Relaxed structures: Pm-3m ThTe(111) on P-3m1 BaMg2Sb2(0001)

3 cells of ThTe(111) on 4 of BaMg2Sb2(0001), with [11-2] along [11-20]; the film is strained by +1.2% and +1.2% in the plane and −0.7% along its normal. The learned potential PET-MAD placed the film on the substrate, for up to three pairs of terminations. DFT then relaxed up to 6 Å on each side of the interface, with the rest of the substrate held and the rest of the film rigid, and the same atoms of each slab alone.

The interface (12 Ba, 24 Mg, 24 Sb, 18 Te and 18 Th atoms), relaxed in r2SCAN+rVV10:
96
Lattice="9.5518 0 0 -4.7759 8.2721 0 0 0 50.4" pbc="T T F"
Mg 2.383 1.381 7.175
Mg 7.159 1.381 7.175
Mg -0.004 5.517 7.175
Mg 4.771 5.517 7.175
Sb -0.002 2.758 7.708
Sb 4.774 2.758 7.708
Sb -2.39 6.894 7.708
Sb 2.386 6.894 7.708
Ba 0.001 0.003 10.013
Ba 4.777 0.003 10.013
Ba -2.387 4.139 10.013
Ba 2.389 4.139 10.013
Sb 2.388 1.379 12.195
Sb 7.164 1.379 12.195
Sb 0 5.515 12.195
Sb 4.776 5.515 12.195
Mg 0 2.757 13.073
Mg 4.776 2.757 13.073
Mg -2.388 6.893 13.073
Mg 2.388 6.893 13.073
Mg 2.388 1.379 15.091
Mg 7.164 1.379 15.091
Mg 0 5.515 15.091
Mg 4.776 5.515 15.091
Sb 0 2.757 15.968
Sb 4.776 2.757 15.968
Sb -2.388 6.893 15.968
Sb 2.388 6.893 15.968
Ba 0 0 18.156
Ba 4.776 0 18.156
Ba -2.388 4.136 18.156
Ba 2.388 4.136 18.156
Sb 2.388 1.379 20.344
Sb 7.164 1.379 20.344
Sb 0 5.515 20.344
Sb 4.776 5.515 20.344
Mg 0 2.757 21.221
Mg 4.776 2.757 21.221
Mg -2.388 6.893 21.221
Mg 2.388 6.893 21.221
Mg 2.388 1.379 23.24
Mg 7.164 1.379 23.24
Mg 0 5.515 23.24
Mg 4.776 5.515 23.24
Sb 0 2.757 24.117
Sb 4.776 2.757 24.117
Sb -2.388 6.893 24.117
Sb 2.388 6.893 24.117
Ba 4.766 0.004 26.274
Ba 2.419 4.069 26.287
Ba -2.354 4.213 26.278
Ba 4.679 8.269 26.306
Sb 2.216 1.162 28.406
Sb 7.023 1.652 28.406
Sb 0.264 5.496 28.407
Mg 4.301 2.668 29.36
Mg -0.028 2.772 29.427
Mg -2.07 6.593 29.363
Mg 2.452 7.362 29.365
Sb 4.748 5.551 29.622
Th 1.358 0.256 31.416
Th 6.651 2.779 31.426
Th 1.425 5.241 31.429
Te 3.302 2.717 32.314
Te -1.687 5.657 32.327
Te 3.053 8.156 32.34
Th 4.742 5.51 33.387
Th 4.743 0.005 33.475
Th -0.031 2.756 33.502
Te 6.319 2.759 34.618
Te 1.55 5.503 34.622
Te -3.218 8.262 34.617
Th 3.15 2.753 35.677
Th -1.643 5.514 35.668
Th 3.141 8.255 35.673
Te -0.043 2.745 36.782
Te 4.733 5.503 36.782
Te -0.043 8.26 36.782
Th 6.325 2.745 37.887
Th 1.549 5.503 37.887
Th -3.227 8.26 37.887
Te 3.142 2.747 38.992
Te -1.633 5.504 38.992
Te 3.142 8.262 38.992
Th -0.045 2.743 40.093
Th 4.731 5.5 40.093
Th -0.045 8.258 40.093
Te 6.325 2.744 41.115
Te 1.55 5.501 41.115
Te -3.226 8.259 41.115
Th 3.137 2.743 42.213
Th -1.639 5.5 42.213
Th 3.137 8.257 42.213
Te -0.045 2.742 43.331
Te 4.731 5.499 43.331
Te -0.045 8.257 43.331

The strained slab of Pm-3m ThTe(111) alone (18 Te and 18 Th atoms), relaxed in r2SCAN+rVV10:
36
Lattice="9.5518 0 0 -4.7759 8.2721 0 0 0 25.6" pbc="T T F"
Th 7.035 2.428 6.844
Th 1.308 4.7 6.808
Th 0.964 0.865 6.933
Te 2.844 7.577 6.931
Te 3.733 2.668 7.11
Te -1.744 5.581 7.478
Th 4.729 5.476 8.66
Th -0.032 8.197 8.661
Th -0.181 2.921 9.008
Te 1.522 0.016 9.848
Te 1.602 5.587 9.835
Te 6.204 2.738 9.871
Th 7.88 0.046 10.871
Th 3.082 2.802 10.85
Th -1.684 5.566 10.932
Te 4.693 0.023 12.047
Te -0.083 2.78 12.047
Te 4.693 5.538 12.047
Th 1.509 0.023 13.152
Th 6.285 2.78 13.152
Th 1.509 5.538 13.152
Te 7.878 0.025 14.257
Te 3.102 2.782 14.257
Te -1.673 5.539 14.257
Th 4.691 0.021 15.358
Th -0.085 2.778 15.358
Th 4.691 5.536 15.358
Te 1.51 0.022 16.38
Te 6.285 2.779 16.38
Te 1.51 5.536 16.38
Th 7.873 0.021 17.478
Th 3.097 2.778 17.478
Th -1.679 5.535 17.478
Te 4.691 0.02 18.596
Te -0.084 2.777 18.596
Te 4.691 5.535 18.596

The interface (12 Ba, 24 Mg, 24 Sb, 18 Te and 18 Th atoms), relaxed in r2SCAN+rVV10:
96
Lattice="9.5518 0 0 -4.7759 8.2721 0 0 0 50.4" pbc="T T F"
Mg 2.383 1.381 7.014
Mg 7.159 1.381 7.014
Mg -0.004 5.517 7.014
Mg 4.771 5.517 7.014
Sb -0.002 2.758 7.547
Sb 4.774 2.758 7.547
Sb -2.39 6.894 7.547
Sb 2.386 6.894 7.547
Ba 0.001 0.003 9.852
Ba 4.777 0.003 9.852
Ba -2.387 4.139 9.852
Ba 2.389 4.139 9.852
Sb 2.388 1.379 12.034
Sb 7.164 1.379 12.034
Sb 0 5.515 12.034
Sb 4.776 5.515 12.034
Mg 0 2.757 12.912
Mg 4.776 2.757 12.912
Mg -2.388 6.893 12.912
Mg 2.388 6.893 12.912
Mg 2.388 1.379 14.93
Mg 7.164 1.379 14.93
Mg 0 5.515 14.93
Mg 4.776 5.515 14.93
Sb 0 2.757 15.808
Sb 4.776 2.757 15.808
Sb -2.388 6.893 15.808
Sb 2.388 6.893 15.808
Ba 0 0 17.996
Ba 4.776 0 17.996
Ba -2.388 4.136 17.996
Ba 2.388 4.136 17.996
Sb 2.388 1.379 20.183
Sb 7.164 1.379 20.183
Sb 0 5.515 20.183
Sb 4.776 5.515 20.183
Mg 0 2.757 21.061
Mg 4.776 2.757 21.061
Mg -2.388 6.893 21.061
Mg 2.388 6.893 21.061
Mg 2.388 1.379 23.079
Mg 7.164 1.379 23.079
Mg 0 5.515 23.079
Mg 4.776 5.515 23.079
Sb 0 2.757 23.957
Sb 4.776 2.757 23.957
Sb -2.388 6.893 23.957
Sb 2.388 6.893 23.957
Ba -0.045 8.231 26.148
Ba -4.774 8.27 26.124
Ba -2.337 4.123 26.153
Ba 2.369 4.189 26.153
Sb 7.119 1.27 28.258
Sb 2.322 1.47 28.283
Sb 4.869 5.526 28.281
Mg 4.783 2.755 28.821
Sb -0.022 5.506 28.893
Mg -0.111 2.664 29.198
Mg 2.491 6.84 29.188
Mg -2.427 7.022 29.188
Te 7.901 2.715 31.761
Te 3.137 5.496 31.77
Te -1.667 8.251 31.775
Th -0.06 5.481 32.343
Th 4.719 8.242 32.845
Th 4.705 2.736 32.859
Te 1.541 2.727 33.905
Te 6.297 5.478 33.904
Te 1.533 8.267 33.904
Th 7.917 2.747 34.945
Th 3.107 5.503 34.95
Th -1.648 8.23 34.952
Te 4.713 2.735 36.07
Te -0.061 5.49 36.051
Te 4.719 8.247 36.061
Th 1.531 2.732 37.164
Th 6.307 5.49 37.164
Th 1.531 8.247 37.164
Te 7.899 2.732 38.269
Te 3.123 5.49 38.269
Te -1.653 8.247 38.269
Th 4.712 2.729 39.415
Th -0.063 5.486 39.415
Th 4.712 8.244 39.415
Te 1.532 2.733 40.364
Te 6.308 5.49 40.364
Te 1.532 8.248 40.364
Th 7.901 2.734 41.522
Th 3.125 5.491 41.522
Th -1.651 8.249 41.522
Te 4.724 2.727 42.844
Te -0.052 5.484 42.844
Te 4.724 8.241 42.844
Th 1.537 2.725 43.398
Th 6.313 5.482 43.398
Th 1.537 8.24 43.398

The strained slab of Pm-3m ThTe(111) alone (18 Te and 18 Th atoms), relaxed in r2SCAN+rVV10:
36
Lattice="9.5518 0 0 -4.7759 8.2721 0 0 0 25.6" pbc="T T F"
Te 7.895 2.725 6.946
Te 3.119 5.482 6.946
Te -1.657 8.239 6.946
Th 4.708 2.719 8.043
Th -0.068 5.477 8.043
Th 4.708 8.234 8.043
Te 1.529 2.727 9.159
Te 6.305 5.484 9.158
Te 1.529 8.242 9.159
Th 7.897 2.727 10.165
Th 3.121 5.484 10.165
Th -1.655 8.241 10.165
Te 4.711 2.723 11.287
Te -0.064 5.48 11.287
Te 4.712 8.238 11.287
Th 1.527 2.722 12.394
Th 6.303 5.48 12.394
Th 1.527 8.237 12.394
Te 7.895 2.722 13.499
Te 3.119 5.48 13.499
Te -1.657 8.237 13.499
Th 4.709 2.719 14.645
Th -0.067 5.476 14.645
Th 4.709 8.234 14.645
Te 1.529 2.723 15.595
Te 6.305 5.48 15.595
Te 1.529 8.238 15.595
Th 7.897 2.724 16.752
Th 3.121 5.481 16.752
Th -1.655 8.239 16.752
Te 4.721 2.717 18.074
Te -0.055 5.474 18.074
Te 4.721 8.231 18.074
Th 1.534 2.715 18.628
Th 6.309 5.472 18.628
Th 1.533 8.23 18.628
